Relaxed surfaces of SnCoTaW (I4/mmm)

Miller indices refer to the conventional cell with roughly a = 3.2 Å, c = 27.2 Å. A slab's termination, or an adsorbate's site, needn't be the most stable one. Unless it was free, the lattice is the bulk crystal's, which may come from another functional.

A (110) slab (8 Co, 8 Sn, 8 Ta and 8 W atoms), relaxed in RPBE:
32
Lattice="4.5295 0 0 -2.2648 13.9209 0 0 0 21.6943" pbc="T T F"
Sn 2.264 1.602 7.156
Sn 0.001 12.319 7.156
Ta 2.265 4.543 7.488
W 0 6.252 7.532
W 2.265 7.669 7.532
Ta 0 9.377 7.488
Co 0 3.256 7.651
Co 2.265 10.665 7.651
Sn -0.001 1.476 9.631
Co 2.264 3.163 9.641
Co 0 10.758 9.641
Sn 2.265 12.445 9.631
Ta 0 4.495 9.723
W 2.265 6.182 9.708
W 0 7.739 9.708
Ta 2.265 9.426 9.723
Ta 2.265 4.495 11.972
W 0 6.182 11.986
W 2.265 7.739 11.986
Ta 0 9.426 11.972
Sn 2.264 1.476 12.064
Co 0 3.163 12.053
Co 2.265 10.758 12.053
Sn 0.001 12.445 12.064
Co 2.264 3.256 14.043
Co 0 10.665 14.043
Ta 0 4.543 14.206
W 2.265 6.252 14.162
W 0 7.669 14.162
Ta 2.265 9.377 14.206
Sn -0.001 1.602 14.538
Sn 2.266 12.319 14.538

A (110) slab with H added as an adsorbate (16 Co, 1 H, 16 Sn, 16 Ta and 16 W atoms), relaxed in RPBE with the first 32 atoms held:
65
Lattice="9.059 0 0 -2.2648 13.9209 0 0 0 21.6943" pbc="T T F"
Sn 2.264 1.602 5.906
Sn 6.793 1.602 5.906
Sn 0.001 12.319 5.906
Sn 4.53 12.319 5.906
Ta 2.265 4.543 6.238
Ta 6.794 4.543 6.238
Ta 0 9.377 6.238
Ta 4.529 9.377 6.238
W 0 6.252 6.282
W 4.53 6.252 6.282
W 2.265 7.669 6.282
W 6.794 7.669 6.282
Co 0 3.256 6.401
Co 4.529 3.256 6.401
Co 2.265 10.665 6.401
Co 6.795 10.665 6.401
Sn -0.001 1.476 8.381
Sn 4.529 1.476 8.381
Co 2.264 3.163 8.391
Co 6.794 3.163 8.391
Co 0 10.758 8.391
Co 4.53 10.758 8.391
Sn 2.265 12.445 8.381
Sn 6.795 12.445 8.381
Ta 0 4.495 8.473
Ta 4.53 4.495 8.473
W 2.265 6.182 8.458
W 6.794 6.182 8.458
W 0 7.739 8.458
W 4.529 7.739 8.458
Ta 2.265 9.426 8.473
Ta 6.794 9.426 8.473
Ta 2.267 4.493 10.721
Ta 6.793 4.493 10.724
W 0.002 6.184 10.748
W 4.53 6.183 10.739
W 2.267 7.743 10.739
W 6.792 7.736 10.738
Ta -0.001 9.424 10.724
Ta 4.53 9.426 10.722
Sn 2.259 1.475 10.813
Sn 6.799 1.475 10.813
Co -0.006 3.171 10.812
Co 4.528 3.16 10.8
Co 2.266 10.759 10.806
Co 6.8 10.755 10.809
Sn -0.002 12.442 10.821
Sn 4.531 12.444 10.815
Co 2.271 3.255 12.794
Co 6.78 3.251 12.791
Co -0.001 10.65 12.8
Co 4.528 10.665 12.794
W 2.283 6.245 12.906
W 6.773 6.24 12.92
W 0.024 7.658 12.934
W 4.539 7.674 12.921
Ta 0.023 4.542 12.978
Ta 4.539 4.535 12.959
Ta 2.258 9.379 12.956
Ta 6.786 9.37 12.952
Sn -0.002 1.606 13.289
Sn 4.522 1.588 13.277
Sn 2.271 12.318 13.297
Sn 6.794 12.315 13.289
H -0.762 6.166 14.089

A (110) slab with H added as an adsorbate (16 Co, 1 H, 16 Sn, 16 Ta and 16 W atoms), relaxed in RPBE with the first 32 atoms held:
65
Lattice="9.059 0 0 -2.2648 13.9209 0 0 0 21.6943" pbc="T T F"
Sn 2.264 1.602 5.906
Sn 6.793 1.602 5.906
Sn 0.001 12.319 5.906
Sn 4.53 12.319 5.906
Ta 2.265 4.543 6.238
Ta 6.794 4.543 6.238
Ta 0 9.377 6.238
Ta 4.529 9.377 6.238
W 0 6.252 6.282
W 4.53 6.252 6.282
W 2.265 7.669 6.282
W 6.794 7.669 6.282
Co 0 3.256 6.401
Co 4.529 3.256 6.401
Co 2.265 10.665 6.401
Co 6.795 10.665 6.401
Sn -0.001 1.476 8.381
Sn 4.529 1.476 8.381
Co 2.264 3.163 8.391
Co 6.794 3.163 8.391
Co 0 10.758 8.391
Co 4.53 10.758 8.391
Sn 2.265 12.445 8.381
Sn 6.795 12.445 8.381
Ta 0 4.495 8.473
Ta 4.53 4.495 8.473
W 2.265 6.182 8.458
W 6.794 6.182 8.458
W 0 7.739 8.458
W 4.529 7.739 8.458
Ta 2.265 9.426 8.473
Ta 6.794 9.426 8.473
Ta 2.27 4.495 10.718
Ta 6.792 4.494 10.727
W 0 6.185 10.748
W 4.532 6.181 10.74
W 2.262 7.74 10.74
W 6.794 7.736 10.748
Ta 0.002 9.426 10.727
Ta 4.524 9.425 10.718
Sn 2.265 1.474 10.809
Sn 6.799 1.478 10.817
Co -0.004 3.168 10.823
Co 4.526 3.159 10.803
Co 2.268 10.762 10.803
Co 6.798 10.753 10.823
Sn -0.004 12.442 10.817
Sn 4.529 12.447 10.809
Co 2.28 3.252 12.787
Co 6.803 3.264 12.801
Co -0.009 10.657 12.801
Co 4.514 10.669 12.787
Ta 0.031 4.527 12.949
W 2.272 6.238 12.912
W 4.522 7.682 12.912
Ta 6.763 9.394 12.949
Ta 4.555 4.543 12.956
W 6.78 6.28 12.95
W 0.015 7.641 12.95
Ta 2.239 9.378 12.956
Sn 0.011 1.596 13.29
Sn 4.527 1.598 13.287
Sn 2.267 12.323 13.287
Sn 6.784 12.325 13.29
H -1.132 6.96 14.315
